Relaxed surfaces of Sc3Mg2S5 (I4/mmm)

Miller indices refer to the conventional cell with roughly a = 3.7 Å, c = 25.9 Å. A slab's termination, or an adsorbate's site, needn't be the most stable one. Unless it was free, the lattice is the bulk crystal's, which may come from another functional.

A (001) slab (2 Mg, 5 S and 3 Sc atoms), relaxed in r2SCAN+rVV10 with the first 2 atoms held:
10
Lattice="3.6622 0 0 0 3.6622 0 0 0 25.4222" pbc="T T F"
Sc 1.831 1.831 12.61
S 0 0 12.796
S 0 0 7.354
Sc 1.831 1.831 7.713
Sc 0 0 10.096
S 1.831 1.831 10.139
S 1.831 1.831 15.333
Mg 0 0 15.43
Mg 1.831 1.831 17.842
S 0 0 18.041

A (110) slab (8 Mg, 20 S and 12 Sc atoms), relaxed in r2SCAN+rVV10:
40
Lattice="5.1791 0 0 -2.5895 13.0756 0 0 0 22.6686" pbc="T T F"
S 2.59 0 7.236
S 0 2.663 7.299
S 2.59 10.413 7.299
S 2.59 5.233 7.376
S 0 7.843 7.376
Sc 0 0 7.634
Sc 2.59 2.495 7.62
Mg 0 5.247 7.57
Mg 2.59 7.828 7.57
Sc 0 10.58 7.62
Sc 2.59 0 9.889
Sc 0 2.482 9.971
Mg 2.59 5.269 9.971
Mg 0 7.807 9.971
Sc 2.59 10.594 9.971
S 0 0 10.141
S 2.59 2.674 10.085
S 0 5.219 10.074
S 2.59 7.857 10.074
S 0 10.402 10.085
S 2.59 0 12.528
S 0 2.674 12.584
S 2.59 5.219 12.595
S 0 7.857 12.595
S 2.59 10.402 12.584
Sc 2.59 2.482 12.698
Mg 0 5.269 12.698
Mg 2.59 7.807 12.698
Sc 0 10.594 12.698
Sc 0 0 12.779
Sc 2.59 0 15.035
Sc 0 2.495 15.049
Sc 2.59 10.58 15.049
Mg 2.59 5.247 15.098
Mg 0 7.828 15.098
S 0 5.233 15.292
S 2.59 7.843 15.292
S 0 0 15.432
S 2.59 2.663 15.369
S 0 10.413 15.369

A (114) slab (10 Mg, 25 S and 15 Sc atoms), relaxed in r2SCAN+rVV10:
50
Lattice="5.1791 0 0 2.5895 14.0639 0 0 0 28.4059" pbc="T T F"
S 5.179 5.597 7.414
Mg 2.59 5.703 7.678
S 2.59 8.065 8.261
Sc 5.179 7.974 8.629
S 5.179 10.423 9.225
Sc 2.59 10.288 9.63
S 2.59 4.527 9.793
Mg 5.179 4.679 9.756
S 2.59 12.826 10.259
Sc 5.179 12.553 10.544
Sc 2.59 7.077 10.778
S 5.179 6.928 10.859
S 2.59 1.005 11.305
Mg 5.179 0.956 11.483
Sc 5.179 9.416 11.714
S 2.59 9.308 11.886
Mg 2.59 3.437 12.09
S 5.179 3.448 12.083
Sc 2.59 11.66 12.677
S 5.179 11.787 12.889
S 2.59 5.847 13.167
Sc 5.179 6.036 13.242
Mg 2.59 0.143 13.74
S 5.179 0.063 13.822
Sc 2.59 8.342 14.203
S 5.179 8.342 14.203
S 2.59 2.558 14.584
Mg 5.179 2.478 14.666
Sc 5.179 10.649 15.164
S 2.59 10.838 15.238
S 5.179 4.898 15.517
Sc 2.59 5.025 15.729
Mg 2.59 13.247 16.315
S 5.179 13.237 16.323
S 2.59 7.376 16.52
Sc 5.179 7.269 16.692
Mg 2.59 1.665 16.922
S 5.179 1.616 17.101
S 5.179 9.757 17.547
Sc 2.59 9.607 17.628
Sc 5.179 4.132 17.862
S 2.59 3.859 18.147
S 2.59 12.158 18.613
Mg 5.179 12.005 18.65
Sc 2.59 6.396 18.776
S 5.179 6.262 19.18
Sc 5.179 8.711 19.777
S 2.59 8.62 20.145
Mg 2.59 10.982 20.728
S 5.179 11.088 20.992

A (001) slab (2 Mg, 5 S and 3 Sc atoms), relaxed in r2SCAN+rVV10:
10
Lattice="3.6622 0 0 0 3.6622 0 0 0 25.4245" pbc="T T F"
S 1.831 1.831 7.417
Mg 0 0 7.565
S 0 0 10.068
Sc 1.831 1.831 10.197
Sc 0 0 12.712
S 1.831 1.831 12.712
Sc 1.831 1.831 15.227
S 0 0 15.357
Mg 0 0 17.859
S 1.831 1.831 18.007

A (112) slab (10 Mg, 25 S and 15 Sc atoms), relaxed in r2SCAN+rVV10:
50
Lattice="5.1791 0 0 0 13.3296 0 0 0 27.1054" pbc="T T F"
S 2.59 7.394 7.323
Mg 0 7.535 7.573
S 0 9.937 7.772
Sc 2.59 9.902 8.148
S 2.59 12.426 8.28
Sc 0 12.369 8.699
S 0 1.656 8.846
Sc 2.59 1.44 9.173
S 2.59 4.073 9.459
Mg 0 4.037 9.641
Mg 2.59 6.603 9.746
S 0 6.638 9.88
Sc 0 9.448 10.422
S 2.59 9.211 10.505
Sc 2.59 11.864 10.906
S 0 11.83 11.096
Sc 0 0.957 11.434
S 2.59 1.103 11.611
Mg 2.59 3.684 12.033
S 0 3.613 12.086
Mg 0 6.187 12.481
S 2.59 6.199 12.476
S 0 8.689 12.994
Sc 2.59 8.868 13.027
Sc 0 11.317 13.553
S 2.59 11.317 13.553
Sc 2.59 0.437 14.079
S 0 0.616 14.111
Mg 0 3.118 14.624
S 2.59 3.106 14.63
S 0 5.692 15.019
Mg 2.59 5.621 15.072
S 2.59 8.202 15.494
Sc 0 8.348 15.672
S 0 10.805 16.009
Sc 2.59 10.771 16.199
S 2.59 0.094 16.6
Sc 0 13.187 16.683
S 0 2.667 17.226
Mg 2.59 2.702 17.359
Mg 0 5.268 17.465
S 2.59 5.232 17.647
Sc 2.59 7.865 17.933
S 0 7.649 18.259
Sc 0 10.265 18.406
S 2.59 10.208 18.826
Sc 2.59 12.733 18.957
S 0 12.698 19.333
Mg 0 1.77 19.532
S 2.59 1.911 19.782

A (113) slab (18 Mg, 45 S and 27 Sc atoms), relaxed in r2SCAN+rVV10:
90
Lattice="5.1791 0 0 2.5895 27.2807 0 0 0 27.8263" pbc="T T F"
S 2.59 20.271 7.393
Mg 5.179 20.4 7.646
S 5.179 22.802 8.024
Sc 2.59 22.744 8.398
S 5.179 6.269 8.563
Mg 2.59 6.364 8.846
S 2.59 25.236 8.776
Sc 5.179 25.138 9.192
S 2.59 8.741 9.28
S 2.59 0.441 9.598
Sc 5.179 8.681 9.632
Mg 2.59 19.558 9.806
Sc 5.179 0.192 9.903
S 5.179 19.409 9.854
S 5.179 11.176 10.02
S 5.179 2.775 10.432
Sc 2.59 11.086 10.412
Mg 2.59 2.723 10.63
Sc 5.179 22.038 10.618
S 2.59 21.895 10.711
S 2.59 13.666 10.843
Mg 5.179 5.269 10.898
S 2.59 5.277 11.069
Sc 5.179 13.427 11.124
Sc 2.59 24.451 11.345
S 5.179 24.36 11.524
S 5.179 16.009 11.645
S 5.179 7.754 11.918
Sc 2.59 8.003 11.873
Mg 2.59 15.978 11.859
Sc 5.179 26.772 12.11
S 2.59 18.52 12.225
Mg 5.179 18.511 12.23
S 2.59 26.923 12.306
Sc 5.179 10.373 12.56
S 2.59 10.306 12.782
Mg 5.179 2.139 12.945
S 2.59 2.057 13.035
S 5.179 21.012 13.098
Sc 2.59 21.209 13.16
Sc 2.59 12.72 13.357
S 5.179 12.87 13.533
S 5.179 4.618 13.565
Mg 2.59 4.541 13.688
S 2.59 23.594 13.913
Sc 5.179 23.594 13.913
Mg 5.179 15.366 14.138
S 2.59 7.037 14.293
S 2.59 15.289 14.261
Sc 5.179 7.187 14.469
Sc 2.59 25.979 14.666
S 5.179 26.176 14.728
S 5.179 17.849 14.791
Mg 2.59 17.767 14.881
S 5.179 9.601 15.044
Sc 2.59 9.534 15.267
S 2.59 20.265 15.52
Mg 2.59 1.395 15.596
S 5.179 1.387 15.601
Sc 5.179 20.416 15.717
S 2.59 12.153 15.908
Mg 5.179 3.929 15.968
Sc 5.179 11.904 15.953
S 2.59 3.897 16.182
S 5.179 22.828 16.302
Sc 2.59 22.736 16.481
Sc 2.59 6.48 16.703
S 5.179 14.63 16.757
Mg 2.59 14.638 16.928
S 5.179 6.241 16.983
S 2.59 25.292 17.116
Mg 5.179 17.184 17.196
Sc 5.179 25.149 17.209
Sc 5.179 8.821 17.414
S 2.59 17.132 17.395
S 2.59 8.73 17.806
Sc 2.59 19.715 17.924
Mg 5.179 0.349 18.02
S 2.59 0.497 17.973
Sc 2.59 11.226 18.195
S 5.179 19.466 18.228
S 5.179 11.166 18.546
Sc 5.179 22.049 18.635
Mg 5.179 13.543 18.98
S 2.59 21.951 19.05
S 2.59 13.638 19.263
Sc 2.59 24.443 19.428
S 5.179 24.386 19.802
Mg 5.179 26.787 20.18
S 2.59 26.917 20.433

A (118) slab (12 Mg, 30 S and 18 Sc atoms), relaxed in r2SCAN+rVV10 with the first 36 atoms held:
60
Lattice="5.1791 0 0 2.5895 16.6812 0 0 0 31.5828" pbc="T T F"
Sc 2.59 3.818 12.324
S 5.179 3.818 12.324
S 5.179 0.114 12.694
Sc 2.59 0.26 12.809
S 2.59 13.186 13.138
Mg 5.179 13.158 13.116
S 2.59 9.522 13.539
Mg 5.179 9.55 13.562
Sc 5.179 5.767 13.868
S 2.59 5.913 13.984
S 2.59 2.21 14.354
Sc 5.179 2.21 14.354
S 5.179 15.187 14.724
Sc 2.59 15.333 14.839
Mg 2.59 11.55 15.146
S 5.179 11.578 15.168
Mg 2.59 7.942 15.591
S 5.179 7.914 15.569
Sc 2.59 4.159 15.898
S 5.179 4.305 16.014
Sc 2.59 0.602 16.383
S 5.179 0.602 16.383
S 2.59 13.579 16.753
Sc 5.179 13.725 16.869
Mg 5.179 9.942 17.176
S 2.59 9.97 17.198
S 2.59 6.306 17.599
Mg 5.179 6.334 17.621
Sc 5.179 2.551 17.928
S 2.59 2.697 18.043
Sc 2.59 15.675 18.413
S 5.179 15.675 18.413
S 5.179 11.972 18.783
Sc 2.59 12.117 18.899
Mg 2.59 8.334 19.205
S 5.179 8.362 19.227
S 5.179 14.362 7.536
Mg 2.59 14.395 7.829
S 2.59 16.491 9.086
Mg 5.179 16.31 9.169
S 2.59 12.641 9.526
Mg 5.179 12.845 9.584
S 2.59 1.841 10.547
Sc 5.179 1.767 10.912
Mg 2.59 14.747 11.075
S 5.179 14.811 11.183
S 5.179 11.075 11.473
Mg 2.59 11.192 11.65
Sc 2.59 0.919 19.888
S 5.179 1.195 20.119
S 2.59 14.091 20.346
Sc 5.179 14.046 20.477
Sc 5.179 10.541 20.75
S 2.59 10.252 20.926
Sc 2.59 15.952 21.901
S 5.179 16.287 22.067
Sc 2.59 12.581 22.274
S 5.179 12.287 22.53
Sc 5.179 14.441 23.677
S 2.59 14.488 24.096

A (116) slab (10 Mg, 25 S and 15 Sc atoms), relaxed in r2SCAN+rVV10 with the first 26 atoms held:
50
Lattice="5.1791 0 0 0 15.2093 0 0 0 29.1795" pbc="T T F"
S 0 2.33 11.903
Sc 2.59 2.489 11.997
Sc 0 8.089 12.312
S 2.59 8.249 12.407
S 0 14.021 12.825
Mg 2.59 13.99 12.806
Sc 0 4.628 13.268
S 2.59 4.628 13.268
S 0 10.444 13.711
Mg 2.59 10.475 13.729
S 2.59 1.007 14.129
Sc 0 1.167 14.224
Sc 2.59 6.766 14.538
S 0 6.926 14.633
Mg 0 12.668 15.033
S 2.59 12.698 15.051
S 0 3.305 15.494
Sc 2.59 3.305 15.494
S 2.59 9.121 15.938
Mg 0 9.152 15.956
S 0 14.894 16.355
Sc 2.59 15.053 16.45
Sc 0 5.444 16.765
S 2.59 5.603 16.86
Mg 2.59 11.345 17.259
S 0 11.376 17.277
S 0 5.083 7.456
Sc 2.59 5.188 7.869
S 2.59 7.477 8.718
Sc 0 7.214 9.018
S 2.59 3.533 9.686
Sc 0 3.914 9.813
S 0 9.676 10.086
Sc 2.59 9.428 10.265
Sc 2.59 5.996 10.967
S 0 5.946 11.13
S 2.59 11.831 11.437
Mg 0 11.773 11.615
Sc 0 2.04 17.584
S 2.59 1.874 17.885
S 0 7.758 18.091
Mg 2.59 7.844 18.187
Sc 2.59 4.175 18.844
S 0 4.182 19.183
Mg 0 9.91 19.41
S 2.59 10.136 19.478
Mg 0 6.539 20.279
S 2.59 6.369 20.386
Mg 2.59 8.598 21.38
S 0 8.681 21.65

A (116) slab (10 Mg, 25 S and 15 Sc atoms), relaxed in r2SCAN+rVV10 with the first 26 atoms held:
50
Lattice="5.1791 0 0 0 15.2093 0 0 0 29.1807" pbc="T T F"
Mg 0 0.104 11.903
S 2.59 0.135 11.921
S 0 5.951 12.364
Sc 2.59 5.951 12.364
Mg 0 11.797 12.826
S 2.59 11.767 12.807
S 0 2.33 13.225
Sc 2.59 2.489 13.32
Sc 0 8.089 13.635
S 2.59 8.249 13.729
S 0 14.021 14.147
Mg 2.59 13.99 14.129
Sc 0 4.628 14.59
S 2.59 4.628 14.59
S 0 10.444 15.034
Mg 2.59 10.475 15.052
S 2.59 1.007 15.451
Sc 0 1.167 15.546
Sc 2.59 6.766 15.861
S 0 6.926 15.956
Mg 0 12.668 16.355
S 2.59 12.698 16.373
S 0 3.305 16.817
Sc 2.59 3.305 16.817
S 2.59 9.121 17.26
Mg 0 9.152 17.278
S 2.59 2.817 7.556
Mg 0 2.888 7.823
S 0 5.173 8.695
Sc 2.59 5.047 9.033
S 0 1.368 9.726
Mg 2.59 1.551 9.758
S 2.59 7.39 10.024
Sc 0 7.257 10.309
Sc 0 3.843 11.05
S 2.59 3.689 11.081
S 0 9.678 11.385
Sc 2.59 9.388 11.572
Sc 2.59 15.077 17.609
S 0 14.787 17.796
Sc 0 5.413 18.131
S 2.59 5.567 18.1
Sc 0 1.999 18.872
S 2.59 1.866 19.157
Mg 2.59 7.705 19.423
S 0 7.887 19.455
Sc 2.59 4.209 20.148
S 0 4.082 20.486
Mg 0 6.367 21.358
S 2.59 6.439 21.625

A (118) slab (12 Mg, 30 S and 18 Sc atoms), relaxed in r2SCAN+rVV10 with the first 36 atoms held:
60
Lattice="5.1791 0 0 2.5895 16.6812 0 0 0 31.5842" pbc="T T F"
Sc 5.179 5.767 12.262
S 2.59 5.913 12.377
S 2.59 2.21 12.747
Sc 5.179 2.21 12.747
S 5.179 15.187 13.117
Sc 2.59 15.333 13.233
Mg 2.59 11.55 13.539
S 5.179 11.578 13.562
Mg 2.59 7.942 13.985
S 5.179 7.914 13.963
Sc 2.59 4.159 14.292
S 5.179 4.305 14.407
Sc 2.59 0.602 14.777
S 5.179 0.602 14.777
S 2.59 13.579 15.147
Sc 5.179 13.725 15.263
Mg 5.179 9.942 15.569
S 2.59 9.97 15.591
S 2.59 6.306 15.993
Mg 5.179 6.334 16.015
Sc 5.179 2.551 16.322
S 2.59 2.697 16.437
Sc 2.59 15.675 16.807
S 5.179 15.675 16.807
S 5.179 11.972 17.177
Sc 2.59 12.117 17.292
Mg 2.59 8.334 17.599
S 5.179 8.362 17.621
Mg 2.59 4.726 18.045
S 5.179 4.698 18.023
Sc 2.59 0.943 18.352
S 5.179 1.089 18.467
S 2.59 14.067 18.837
Sc 5.179 14.067 18.837
S 2.59 10.364 19.207
Sc 5.179 10.509 19.322
S 2.59 16.387 7.57
Mg 5.179 16.413 7.854
S 2.59 1.886 9.005
Sc 5.179 1.722 9.326
S 5.179 14.685 9.563
Mg 2.59 14.844 9.583
S 5.179 3.936 10.562
Sc 2.59 3.747 10.872
S 5.179 0.124 11.178
Sc 2.59 0.269 11.194
S 2.59 13.097 11.492
Mg 5.179 13.201 11.632
Mg 5.179 3.075 19.952
S 2.59 3.179 20.092
Sc 2.59 16.008 20.39
S 5.179 16.153 20.406
Sc 2.59 12.529 20.712
S 5.179 12.341 21.022
Mg 2.59 1.433 22.001
S 5.179 1.592 22.021
Sc 5.179 14.555 22.259
S 2.59 14.391 22.579
Mg 2.59 16.545 23.73
S 5.179 16.571 24.014
